Relaxed structures from a DFT study of the reaction SiH2Cl2(g) → SiHCl2* + H* (dissociative adsorption) at the two atoms of one dimer (bare Si and bare Si) on clean Si(001)-2×1, with one As atom just under the site

They can include metastable forms and reference structures, such as a clean host or a free molecule. Learned potentials proposed many of the starting structures, and made any amorphous part.

A slab (AsCl2H34Si112, net moment 1 μB), relaxed in r2SCAN+rVV10 with the first 64 atoms held:
149
Lattice="15.3748 0 0 0 15.3748 0 0 0 25" pbc="T T F"
H 1.922 0.789 6
H 5.766 0.789 6
H 9.609 0.789 6
H 13.453 0.789 6
H 1.922 3.055 6
H 5.766 3.055 6
H 9.609 3.055 6
H 13.453 3.055 6
H 1.922 4.633 6
H 5.766 4.633 6
H 9.609 4.633 6
H 13.453 4.633 6
H 1.922 6.899 6
H 5.766 6.899 6
H 9.609 6.899 6
H 13.453 6.899 6
H 1.922 8.476 6
H 5.766 8.476 6
H 9.609 8.476 6
H 13.453 8.476 6
H 1.922 10.742 6
H 5.766 10.742 6
H 9.609 10.742 6
H 13.453 10.742 6
H 1.922 12.32 6
H 5.766 12.32 6
H 9.609 12.32 6
H 13.453 12.32 6
H 1.922 14.586 6
H 5.766 14.586 6
H 9.609 14.586 6
H 13.453 14.586 6
Si 1.922 1.922 6.968
Si 5.766 1.922 6.968
Si 9.609 1.922 6.968
Si 13.453 1.922 6.968
Si 1.922 5.766 6.968
Si 5.766 5.766 6.968
Si 9.609 5.766 6.968
Si 13.453 5.766 6.968
Si 1.922 9.609 6.968
Si 5.766 9.609 6.968
Si 9.609 9.609 6.968
Si 13.453 9.609 6.968
Si 1.922 13.453 6.968
Si 5.766 13.453 6.968
Si 9.609 13.453 6.968
Si 13.453 13.453 6.968
Si 0 1.922 8.327
Si 3.844 1.922 8.327
Si 7.687 1.922 8.327
Si 11.531 1.922 8.327
Si 0 5.766 8.327
Si 3.844 5.766 8.327
Si 7.687 5.766 8.327
Si 11.531 5.766 8.327
Si 0 9.609 8.327
Si 3.844 9.609 8.327
Si 7.687 9.609 8.327
Si 11.531 9.609 8.327
Si 0 13.453 8.327
Si 3.844 13.453 8.327
Si 7.687 13.453 8.327
Si 11.531 13.453 8.327
Si 3.857 -0.001 9.689
Si 7.631 0 9.692
Si 11.542 0.002 9.694
Si 15.312 0 9.685
Si 3.888 3.842 9.676
Si 7.67 3.843 9.678
Si 11.592 3.844 9.686
Si 15.356 3.844 9.685
Si 3.851 7.686 9.68
Si 7.634 7.687 9.672
Si 11.575 7.688 9.671
Si 15.324 7.687 9.682
Si 3.895 11.532 9.682
Si 7.67 11.532 9.688
Si 11.585 11.53 9.69
Si 15.351 11.531 9.686
Si 9.627 3.83 10.948
Si 9.602 7.718 10.906
Si 1.942 11.534 10.945
Si 9.578 0.001 10.971
Si 1.945 3.841 10.951
Si 1.898 7.688 10.955
Si 9.63 11.539 10.96
Si 1.89 15.371 10.951
Si 13.424 0.001 11.146
Si 5.786 3.813 11.116
Si 13.48 3.842 11.145
Si 5.743 7.71 11.118
Si 13.441 7.691 11.141
Si 5.786 11.542 11.131
Si 13.476 11.531 11.147
Si 5.737 15.364 11.144
Si 9.714 5.793 12.183
Si 1.922 1.919 12.273
Si 9.611 1.927 12.305
Si 1.938 5.763 12.274
Si 1.918 9.616 12.269
Si 9.644 9.607 12.254
Si 1.92 13.45 12.277
Si 9.614 13.453 12.301
Si 5.744 1.914 12.548
Si 5.679 5.758 12.467
Si 13.469 5.768 12.544
Si 5.734 9.619 12.532
Si 13.456 1.922 12.555
Si 13.451 9.609 12.555
Si 5.762 13.446 12.561
Si 13.455 13.454 12.555
As 7.823 5.76 13.663
Si 7.786 9.583 13.72
Si 0.108 1.814 13.806
Si 7.761 1.77 13.808
Si 3.728 2.022 13.809
Si 11.432 2.018 13.816
Si 3.737 5.651 13.842
Si 11.425 5.707 13.78
Si 0.121 5.866 13.804
Si 0.108 9.505 13.801
Si 3.723 9.723 13.801
Si 11.41 9.667 13.794
Si 3.733 13.339 13.807
Si 11.436 13.355 13.818
Si 7.79 13.546 13.817
Si 0.106 13.556 13.806
Si 8.766 3.726 14.516
Si 1 3.837 14.532
Si 2.865 7.693 14.542
Si 0.985 11.531 14.538
Si 2.858 15.366 14.54
Si 8.722 11.549 14.556
Si 10.566 15.371 14.571
Si 8.479 7.699 14.947
Si 10.882 7.679 14.953
Si 10.96 3.883 15.248
Si 10.939 11.505 15.238
Si 3.221 3.826 15.287
Si 0.639 7.687 15.258
Si 3.21 11.529 15.271
Si 0.634 15.372 15.259
Si 8.33 15.358 15.268
H 11.329 7.65 16.377
Cl 5.702 8.762 16.916
Si 7.297 7.459 16.96
Cl 6.565 5.541 17.102
H 8.056 7.736 18.196

A slab (AsCl2H34Si112, net moment 1 μB), relaxed in r2SCAN+rVV10 with the first 64 atoms held:
149
Lattice="15.3748 0 0 0 15.3748 0 0 0 25" pbc="T T F"
H 1.922 0.789 6
H 5.766 0.789 6
H 9.609 0.789 6
H 13.453 0.789 6
H 1.922 3.055 6
H 5.766 3.055 6
H 9.609 3.055 6
H 13.453 3.055 6
H 1.922 4.633 6
H 5.766 4.633 6
H 9.609 4.633 6
H 13.453 4.633 6
H 1.922 6.899 6
H 5.766 6.899 6
H 9.609 6.899 6
H 13.453 6.899 6
H 1.922 8.476 6
H 5.766 8.476 6
H 9.609 8.476 6
H 13.453 8.476 6
H 1.922 10.742 6
H 5.766 10.742 6
H 9.609 10.742 6
H 13.453 10.742 6
H 1.922 12.32 6
H 5.766 12.32 6
H 9.609 12.32 6
H 13.453 12.32 6
H 1.922 14.586 6
H 5.766 14.586 6
H 9.609 14.586 6
H 13.453 14.586 6
Si 1.922 1.922 6.968
Si 5.766 1.922 6.968
Si 9.609 1.922 6.968
Si 13.453 1.922 6.968
Si 1.922 5.766 6.968
Si 5.766 5.766 6.968
Si 9.609 5.766 6.968
Si 13.453 5.766 6.968
Si 1.922 9.609 6.968
Si 5.766 9.609 6.968
Si 9.609 9.609 6.968
Si 13.453 9.609 6.968
Si 1.922 13.453 6.968
Si 5.766 13.453 6.968
Si 9.609 13.453 6.968
Si 13.453 13.453 6.968
Si 0 1.922 8.327
Si 3.844 1.922 8.327
Si 7.687 1.922 8.327
Si 11.531 1.922 8.327
Si 0 5.766 8.327
Si 3.844 5.766 8.327
Si 7.687 5.766 8.327
Si 11.531 5.766 8.327
Si 0 9.609 8.327
Si 3.844 9.609 8.327
Si 7.687 9.609 8.327
Si 11.531 9.609 8.327
Si 0 13.453 8.327
Si 3.844 13.453 8.327
Si 7.687 13.453 8.327
Si 11.531 13.453 8.327
Si 3.865 0 9.693
Si 7.633 0.001 9.692
Si 15.31 0 9.683
Si 3.898 3.843 9.678
Si 7.671 3.843 9.681
Si 11.589 3.845 9.688
Si 15.351 3.843 9.684
Si 3.854 7.687 9.681
Si 7.637 7.687 9.676
Si 11.564 7.686 9.678
Si 15.313 7.688 9.681
Si 3.901 11.534 9.678
Si 7.671 11.532 9.683
Si 11.59 11.531 9.685
Si 15.354 11.531 9.686
Si 11.542 15.373 9.691
Si 1.89 -0.001 10.943
Si 1.946 3.836 10.937
Si 1.891 7.686 10.944
Si 9.595 7.691 10.929
Si 1.95 11.531 10.939
Si 9.633 11.532 10.946
Si 9.582 0.005 10.967
Si 9.627 3.82 10.95
Si 13.424 0.002 11.143
Si 5.789 3.817 11.127
Si 13.478 3.841 11.146
Si 5.745 7.708 11.121
Si 13.433 7.687 11.145
Si 5.788 11.549 11.13
Si 13.478 11.53 11.146
Si 5.746 0.007 11.154
Si 9.701 5.763 12.22
Si 9.655 9.605 12.248
Si 1.918 1.921 12.273
Si 9.602 1.918 12.307
Si 1.924 5.756 12.259
Si 1.921 9.611 12.268
Si 9.615 13.446 12.284
Si 1.922 13.451 12.269
Si 5.703 5.766 12.483
Si 5.739 9.626 12.527
Si 5.776 1.925 12.578
Si 13.439 1.919 12.556
Si 13.444 5.764 12.551
Si 13.447 9.61 12.556
Si 5.771 13.456 12.562
Si 13.448 13.454 12.552
As 7.824 5.723 13.71
Si 7.792 9.595 13.715
Si 0.098 1.817 13.804
Si 7.812 1.873 13.819
Si 3.735 2.038 13.806
Si 11.422 2.06 13.829
Si 3.727 5.656 13.811
Si 11.412 5.674 13.812
Si 0.108 5.867 13.798
Si 0.107 9.502 13.804
Si 3.732 9.73 13.806
Si 11.411 9.675 13.801
Si 3.737 13.35 13.804
Si 11.425 13.358 13.815
Si 0.104 13.556 13.804
Si 7.798 13.569 13.824
Si 2.85 0.006 14.534
Si 10.554 0.024 14.541
Si 0.991 3.841 14.542
Si 2.857 7.698 14.534
Si 0.994 11.531 14.54
Si 8.73 11.562 14.566
Si 8.478 7.698 14.922
Si 10.88 7.678 14.945
Si 8.587 3.795 14.966
Si 8.332 0.025 15.231
Si 10.948 11.516 15.249
Si 0.627 0 15.255
Si 3.217 3.845 15.278
Si 10.965 3.878 15.316
Si 0.634 7.683 15.259
Si 3.22 11.539 15.273
H 11.3 7.668 16.378
Cl 5.505 7.074 16.852
Si 7.479 7.646 17.029
Cl 7.566 9.561 17.767
H 8.093 6.749 18.028
